Relaxed crystal structures

FeCoNi2 (P4/mmm), relaxed in r2SCAN:
{"group": "P4/mmm", "cell": {"a": 2.484, "c": 7.109}, "sites": [["Fe", "1a", 0, 0, 0], ["Co", "1b", 0, 0, 0.5], ["Ni", "2h", 0.5, 0.5, 0.2507]]}
